Relaxed structures from a DFT study of N on O's site in SnO2 (P42/mnm)

They can include metastable forms, forms that only their symmetry keeps from distorting, and reference structures, such as a clean host or a free molecule. Many lattices were held, and may come from another functional. Learned potentials proposed many of the starting structures, and made any amorphous part.

A supercell with the defect (1 N, 79 O and 40 Sn atoms, charge +3, net moment 2 μB), relaxed in HSE06:
120
Lattice="9.5191 -4.7596 -6.4013 -4.7596 -9.5191 6.4013 -9.5191 4.7596 -6.4013" pbc="T T T"
O 0.971 -0.847 -11.247
O 1.463 -3.252 -9.606
O -1.446 -1.469 -9.618
O -3.287 1.456 -9.603
O -3.82 -5.65 -8.023
O -0.948 -3.853 -7.99
O 3.833 -3.844 -8.005
Sn -2.382 -2.377 -8.012
Sn 2.408 -2.359 -8.003
O -3.845 -0.941 -8.005
O 0.952 -0.897 -8.02
O -5.681 0.918 -7.996
Sn -4.872 -4.659 -6.545
O -3.638 -7.772 -6.402
O -1.463 -6.241 -6.365
O 3.244 -6.172 -6.385
Sn 4.745 -4.764 -6.399
Sn 0.03 -4.693 -6.393
O -3.306 -3.375 -6.383
O 1.477 -3.268 -6.391
O 6.232 -3.327 -6.408
O -6.18 -1.51 -6.397
O -1.463 -1.476 -6.41
Sn -4.755 -0.008 -6.404
Sn 0.006 -0.025 -6.404
O -3.287 1.434 -6.413
O -8.069 1.508 -6.397
N -3.885 -6.825 -5.592
O -0.856 -8.715 -4.811
O -5.706 -8.622 -4.817
O 3.808 -8.603 -4.799
Sn 7.073 -7.175 -4.778
Sn -7.173 -7.143 -4.812
Sn 2.366 -7.13 -4.794
O 0.826 -5.714 -4.78
O 5.651 -5.695 -4.797
O -5.608 -3.948 -4.807
O -0.944 -3.838 -4.796
O 3.857 -3.806 -4.798
Sn -2.386 -2.368 -4.804
Sn -7.161 -2.347 -4.804
Sn 2.428 -2.335 -4.801
O -8.582 -0.878 -4.805
O -3.844 -0.944 -4.799
O 0.938 -0.914 -4.789
O -5.686 0.903 -4.805
Sn -7.107 2.391 -4.808
Sn -1.914 -7.128 -4.615
O -3.21 -7.993 -3.25
O -10.93 -1.407 -3.267
O -1.425 -10.978 -3.206
Sn 0.078 -9.595 -3.168
Sn -4.736 -9.513 -3.219
Sn 4.739 -9.538 -3.24
O 6.194 -8.082 -3.183
O 1.417 -8.039 -3.202
O -6.15 -6.244 -3.238
O 3.26 -6.18 -3.21
Sn 4.753 -4.755 -3.2
Sn -9.517 -4.739 -3.205
Sn 0.057 -4.644 -3.172
O -3.327 -3.403 -3.242
O -8.037 -3.304 -3.204
O 1.49 -3.237 -3.199
O -6.2 -1.5 -3.205
O -1.473 -1.489 -3.181
Sn -4.765 -0.006 -3.202
Sn 0.014 -0.009 -3.189
Sn -9.499 0.074 -3.217
O -3.303 1.436 -3.202
O -1.445 -6.065 -3.071
Sn -4.919 -4.652 -3.054
O 3.778 -8.567 -1.696
Sn -11.789 -2.265 -1.699
Sn 2.376 -11.935 -1.61
O 0.954 -10.457 -1.564
O -5.635 -8.592 -1.62
O -0.9 -8.579 -1.622
Sn -7.118 -7.176 -1.608
Sn -2.404 -7.141 -1.551
Sn 2.338 -7.088 -1.614
O -8.545 -5.674 -1.643
O -3.888 -5.675 -1.612
O 0.932 -5.619 -1.583
O -10.458 -3.816 -1.559
O -0.915 -3.787 -1.586
Sn -2.449 -2.436 -1.616
Sn 2.414 -2.355 -1.582
Sn -7.19 -2.322 -1.582
O -3.874 -0.963 -1.605
O -8.638 -0.895 -1.603
O -5.758 -3.793 -1.5
O 0.956 -0.861 -1.549
O 3.305 -10.96 -0.015
O -1.441 -10.947 -0.008
Sn 0.006 -9.494 0.001
O -3.312 -8.069 0.011
O 1.489 -8.063 0.005
O -10.921 -6.215 0.001
O -6.218 -6.243 -0.007
O -1.469 -6.198 0.003
Sn -9.424 -4.823 -0.026
Sn -4.783 -4.787 0.038
Sn -0.013 -4.722 0.01
O -8.098 -3.273 0.008
O -3.342 -3.345 0.002
O -1.561 -1.534 0.002
Sn -0.169 -0.161 0.004
O 0.93 -10.426 1.6
O -5.667 -8.627 1.608
O -0.912 -8.576 1.602
Sn -7.12 -7.186 1.598
Sn -2.379 -7.145 1.587
O -8.541 -5.708 1.604
O -3.842 -5.704 1.603
O -0.932 -3.808 1.599
O -1.444 -10.939 3.22
O -3.28 -8.031 3.233
O -6.205 -6.255 3.207
O -5.694 -8.635 4.82
